Relaxed structures: amorphous Sb27Te73

A learned potential made each cell by melting and quenching, and DFT then relaxed it at 0 K.

A cell of the glass, with its volume free (Sb26Te71), relaxed in r2SCAN+rVV10:
97
Lattice="15.0828 0 0 0 15.0828 0 0 0 15.0828" pbc="T T T"
Te 14.675 3.644 0.114
Sb 9.204 8.741 0.173
Te 1.91 11.184 0.455
Te 8.211 0.464 0.614
Sb 9.307 3.605 0.674
Te 13.015 9.335 0.698
Te 0.618 14.863 0.705
Sb 5.673 1.827 0.823
Te 8.805 11.417 1.045
Sb 13.082 0.851 1.102
Te 3.303 7.525 1.427
Te 11.776 13.406 1.498
Sb 12.879 5.084 1.83
Te 2.848 3.318 1.902
Te 4.438 14.518 1.863
Te 0.798 6.607 2.14
Te 5.971 6.325 2.322
Te 5.405 10.858 2.673
Te 9.828 7.782 2.809
Sb 2.166 0.72 2.929
Sb 2.718 10.088 3.012
Te 8.487 5.155 3.073
Te 14.332 9.868 3.098
Sb 14.425 12.751 3.202
Te 11.43 3.075 3.278
Te 7.437 14.252 3.315
Te 6.7 2.588 3.462
Te 9.595 10.761 3.687
Sb 4.521 4.36 4.092
Te 0.971 5.262 4.543
Te 2.047 12.637 4.455
Te 9.883 13.573 4.47
Sb 6.368 9.17 4.665
Te 13.919 0.548 4.76
Sb 12.756 7.683 4.879
Te 3.829 8.271 5.648
Te 13.044 13.066 5.653
Sb 12.798 3.622 5.786
Te 6 13.696 5.861
Te 4.176 1.917 6.078
Te 8.856 1.89 6.222
Te 11.747 10.024 6.185
Te 0.107 7.275 6.33
Sb 1.17 0.095 6.535
Te 6.534 5.323 6.471
Te 11.166 5.861 6.536
Te 6.791 11.173 6.772
Sb 3.445 10.967 7.072
Te 1.732 2.824 7.238
Te 11.286 2.138 7.66
Te 8.23 8.39 7.834
Te 0.651 10.584 7.785
Te 9.994 12.432 7.866
Sb 8.018 14.552 8.257
Sb 7.692 3.602 8.362
Sb 5.419 7.306 8.351
Te 3.405 13.747 8.36
Te 5.516 1.778 8.716
Te 2.611 6.032 8.844
Te 14.542 14.794 8.772
Te 14.005 3.392 8.89
Sb 13.018 6.127 8.962
Te 12.109 9.414 8.972
Te 4.183 10.004 9.731
Sb 9.395 10.169 9.689
Sb 1.12 12.716 9.671
Sb 1.819 8.523 10.196
Te 10.652 5.182 10.319
Te 6.74 12.795 10.255
Te 9.795 0.614 10.394
Te 6.365 5.755 10.628
Te 12.469 12.737 10.706
Sb 3.88 4.384 10.854
Te 3.295 0.23 11.469
Te 0.515 2.854 11.47
Te 14.371 6.437 11.801
Te 9.854 7.358 11.817
Te 6.237 1.574 11.922
Te 12.536 8.629 12.188
Sb 7.993 14.371 12.208
Te 8.626 3.042 12.342
Te 15.06 10.42 12.269
Te 13.904 14.429 12.399
Te 3.389 8.147 12.677
Sb 13.199 3.862 12.802
Te 6.913 10.444 12.854
Te 11.08 11.57 12.884
Te 3.246 12.971 12.992
Te 3.244 5.367 13.432
Te 11.869 0.866 13.496
Te 2.567 2.182 13.478
Te 5.737 12.641 14.198
Te 7.184 4.61 14.28
Sb 1.04 8.773 14.35
Te 6.454 8.323 14.607
Sb 13.432 11.964 14.555
Te 11.155 5.668 14.763

A cell of the glass, with its volume free (Sb26Te71), relaxed in r2SCAN+rVV10:
97
Lattice="15.2014 0 0 0 15.2014 0 0 0 15.2014" pbc="T T T"
Te 12.926 11.193 0.022
Te 0.866 11.814 0.045
Te 3.643 12.819 0.327
Sb 3.703 5.72 0.578
Te 6.613 13.937 1.182
Sb 4.808 9.972 1.293
Sb 0.768 8.775 1.43
Te 12.601 4.132 1.748
Sb 9.6 13.412 1.67
Te 10.172 0.99 1.987
Te 14.101 1.681 2.026
Te 4.34 3.175 2.124
Te 9.671 9.39 2.077
Sb 7.355 1.86 2.154
Sb 11.789 7.503 2.236
Te 1.417 6.03 2.251
Te 12.37 12.546 2.329
Sb 3.089 14.767 2.425
Te 5.748 7.499 2.569
Te 0.384 13.945 2.698
Te 6.563 11.658 2.801
Te 8.234 4.486 2.94
Te 2.623 10.102 3.278
Te 13.896 8.526 3.851
Sb 3.498 7.515 4.287
Te 9.095 13.151 4.491
Te 4.162 13.387 4.675
Te 4.471 4.236 4.777
Te 14.088 1.683 4.859
Sb 12.957 11.088 5.088
Sb 9.963 0.519 5.157
Te 7.149 1.107 5.213
Te 10.955 4.025 5.161
Te 0.338 12.757 5.182
Te 1.178 3.135 5.361
Sb 7.222 3.999 5.515
Te 10.248 6.837 5.562
Te 14.995 5.534 5.823
Te 10.23 9.93 6
Te 3.373 0.399 6.141
Te 12.718 13.889 6.484
Te 7.508 7.394 6.581
Te 4.622 8.787 6.735
Te 1.466 9.117 7.161
Sb 12.85 4.077 7.289
Sb 3.27 11.294 7.381
Sb 0.892 0.295 7.543
Te 13.954 9.95 7.636
Te 10.174 14.375 7.855
Te 12.085 6.716 7.973
Te 4.723 4.537 8.092
Sb 1.448 5.935 8.429
Te 7.565 1.165 8.546
Te 10.428 10.115 8.748
Te 5.771 14.014 8.806
Te 6.987 5.943 8.88
Sb 13.329 12.54 9.066
Te 1.016 13.008 9.081
Te 2.544 1.751 9.327
Te 7.674 10.497 9.383
Te 10.573 3.455 9.524
Te 0.617 3.677 9.956
Te 14.284 6.679 9.983
Te 4.439 11.446 9.967
Te 13.374 0.21 10.355
Sb 8.136 13.134 10.389
Sb 10.609 0.882 10.682
Te 3.125 7.16 10.723
Te 6.733 2.183 10.971
Te 0.651 9.953 11.157
Te 9.35 7.536 11.279
Sb 4.939 0.062 11.584
Sb 3.967 4.536 11.649
Sb 6.61 8.181 11.671
Te 13.113 10.805 11.728
Te 12.05 4.5 12.022
Te 1.625 14.164 11.984
Te 10.272 11.847 12.31
Sb 9.119 5.005 12.569
Sb 0.988 7.235 12.592
Te 6.595 13.29 12.748
Sb 2.438 11.425 12.822
Sb 13.792 14.025 12.858
Te 6.077 5.738 13.216
Te 11.176 2.077 13.292
Te 1.964 4.51 13.693
Te 10.937 14.097 13.814
Te 14.402 1.419 13.983
Te 4.882 1.873 14.026
Te 7.018 9.773 14.053
Te 2.86 8.476 14.428
Sb 9.705 8.817 14.422
Te 7.636 1.885 14.495
Te 1.771 0.37 14.556
Te 13.616 5.13 14.586
Te 13.071 8.171 14.929
Te 9.267 6.113 15.164

A cell of the glass, with its volume free (Sb28Te75), relaxed in r2SCAN+rVV10:
103
Lattice="15.4775 0 0 0 15.4775 0 0 0 15.4775" pbc="T T T"
Te 3.57 10.951 0.146
Te 2.003 3.39 0.461
Te 7.813 11.562 0.746
Te 11.71 15.14 0.703
Te 0.24 8.886 0.827
Te 12.489 11.771 1.327
Sb 8.83 15.028 1.251
Te 5.506 4.081 1.668
Sb 3.367 5.971 1.778
Te 11.197 7.147 1.751
Te 11.914 4.499 1.99
Te 1.092 13.147 2.012
Te 8.456 2.174 2.338
Te 5.523 11.888 2.318
Te 0.55 1.98 2.387
Sb 7.429 6.045 2.423
Te 8.878 9.597 2.434
Te 5.382 8.065 2.557
Te 4.738 0.633 2.923
Sb 15.127 10.824 2.872
Te 12.277 1.058 3.058
Te 15.267 6.094 3.072
Sb 11.045 10.932 3.681
Te 12.57 8.486 3.838
Te 9.002 13.798 3.751
Te 2.042 9.389 3.922
Sb 15.268 14.752 4.003
Sb 14.22 3.807 4.327
Sb 3.841 13.806 4.254
Te 10.34 3.811 4.426
Sb 7.149 1.001 4.616
Te 3.835 5.473 4.687
Sb 2.74 2.431 4.863
Te 13.777 12.649 5.254
Sb 11.284 15.03 5.329
Sb 1.329 6.587 5.384
Te 6.513 3.519 5.913
Te 12.204 5.329 5.934
Te 1.903 15.194 5.954
Sb 5.98 10.888 6.07
Te 2.415 10.895 6.206
Te 8.763 7.927 6.279
Te 5.684 13.716 6.44
Te 9.635 1.638 6.45
Te 0.678 3.874 6.482
Te 13.772 1.003 6.659
Te 8.83 10.801 6.659
Te 14.395 8.373 6.811
Te 6.199 7.425 7.127
Te 4.473 2.219 7.209
Te 9.007 13.965 7.654
Te 15.18 12.805 7.968
Sb 11.859 3.222 8.121
Te 2.422 7.193 8.379
Te 12.085 9.046 8.42
Sb 0.893 9.628 8.415
Te 11.52 13.046 8.394
Te 5.104 10.919 8.767
Te 9.829 5.127 8.901
Sb 13.769 15.141 9.122
Te 14.008 4.974 9.22
Te 7.4 2.023 9.804
Te 9.325 9.803 9.789
Sb 6.324 8.584 9.863
Sb 5.551 4.323 10.063
Te 0.626 1.307 10.214
Te 1.598 13.174 10.19
Te 11.508 1.412 10.521
Sb 12.041 6.601 10.531
Sb 7.091 12.63 10.479
Te 13.63 10.259 10.584
Te 4.893 14.448 10.644
Te 3.852 7.265 10.72
Te 2.508 10.704 11.111
Te 10.868 12.278 11.185
Sb 9.512 3.517 11.38
Sb 13.987 3.169 11.646
Te 7.425 5.868 11.661
Te 14.377 7.894 11.886
Te 4.181 3.105 12.18
Sb 6.385 0.985 12.306
Te 9.717 8.497 12.289
Te 0.642 5.13 12.38
Te 6.32 10.685 12.409
Sb 0.294 15.047 12.505
Te 8.371 14.143 12.807
Te 11.857 4.843 12.988
Te 12.4 13.803 12.995
Sb 4.185 12.815 13.09
Te 14.513 11.825 13.442
Te 1.471 9.818 13.748
Te 10.433 10.736 13.794
Te 2.624 15.349 13.975
Te 8.428 2.495 14.102
Sb 6.27 4.74 14.139
Te 14.483 1.667 14.277
Te 3.977 6.787 14.315
Te 11.635 2.055 14.461
Te 6.242 14.121 14.667
Sb 13.073 9.72 14.84
Te 0.151 5.332 15.048
Te 8.213 6.649 15.244
Sb 5.684 8.834 15.209

A cell of the glass, with its volume free (Sb28Te75), relaxed in r2SCAN+rVV10:
103
Lattice="15.4419 0 0 0 15.4419 0 0 0 15.4419" pbc="T T T"
Te 10.991 14.052 0.264
Te 6.869 3.616 0.62
Sb 15.12 6.055 0.801
Te 11.249 5.258 0.862
Sb 0.745 14.322 0.981
Te 5.235 7.514 1.098
Te 7.897 11.123 1.145
Sb 7.764 6.179 1.333
Sb 10.349 9.565 1.255
Sb 9.602 2.367 1.441
Te 3.721 12.082 1.413
Sb 6.083 13.983 1.594
Te 13.334 3.672 2.05
Te 4.253 0.715 2.106
Sb 3.113 4.687 2.262
Te 1.172 2.566 2.636
Te 12.659 7.666 2.555
Te 11.749 11.689 2.613
Te 8.476 0.123 2.832
Te 1.396 6.828 2.972
Te 11.932 1.532 3.191
Sb 5.584 10.017 3.288
Te 14.516 14.111 3.323
Sb 6.387 2.201 3.447
Te 13.62 9.963 3.883
Te 10.328 5.947 4.059
Te 0.885 12.057 4.081
Te 4.748 4.743 4.545
Te 9.325 9.354 4.613
Te 3.134 9.34 4.742
Te 6.193 12.537 4.747
Te 3.003 13.829 4.793
Te 0.004 2.932 5.134
Te 6.885 8.219 5.175
Te 8.463 4.131 5.284
Sb 8.882 12.078 5.466
Sb 11.525 14.022 5.624
Sb 0.452 0.179 5.939
Te 5.71 0.748 6.015
Sb 3.507 2.508 6.169
Te 12.06 5.657 6.227
Te 9.157 0.2 6.275
Sb 10.877 2.939 6.257
Te 0.024 7.84 6.347
Sb 11.857 9.085 6.704
Te 13.203 0.648 7.066
Te 4.066 10.312 7.174
Te 1.527 5.7 7.465
Te 12.113 11.998 7.555
Te 0.449 12.537 7.622
Sb 3.206 13.313 7.617
Te 5.684 5.969 8.119
Te 7.837 11.93 8.07
Te 2.059 0.693 8.28
Te 9.6 8.45 8.413
Te 13.917 8.509 8.604
Sb 1.651 9.561 8.612
Te 3.915 3.824 8.684
Te 8.127 4.722 8.736
Te 9.1 0.349 9.092
Sb 6.554 1.731 9.243
Te 10.841 3.085 9.28
Te 12.971 14.762 9.492
Te 14.91 3.049 9.597
Te 12.804 5.144 9.604
Te 2.506 7.091 9.731
Sb 9.904 11.272 9.945
Te 6.677 8.374 10.229
Te 5.822 14.483 10.159
Sb 0.609 12.833 10.483
Te 10.924 7.387 10.598
Te 2.75 10.972 10.85
Te 13.791 11.215 11.058
Sb 13.058 1.65 11.262
Te 3.365 14.948 11.317
Sb 8.179 5.873 11.454
Te 10.431 13.702 11.646
Te 7.575 10.692 11.651
Te 6.731 2.252 12.02
Te 2.172 2.713 11.967
Sb 0.437 4.964 11.964
Te 5.588 4.809 12.202
Te 4.684 7.997 12.295
Te 9.823 3.744 12.745
Te 14.939 15.327 12.734
Te 0.43 9.069 12.871
Sb 13.178 12.804 13.427
Sb 11.79 5.626 13.464
Te 13.929 3.783 13.674
Te 11.232 10.399 14.001
Sb 9.267 12.502 14.009
Sb 3.617 14.926 14.173
Te 4.202 11.17 14.304
Te 6.404 14.733 14.279
Te 8.897 7.293 14.422
Te 10.323 1.063 14.451
Te 3.335 2.281 14.538
Te 1.903 5.632 14.515
Te 2.627 8.478 14.517
Sb 6.511 9.268 14.523
Te 0.146 12.042 14.924
Te 14.155 8.448 15.029
Te 14.384 0.74 15.33
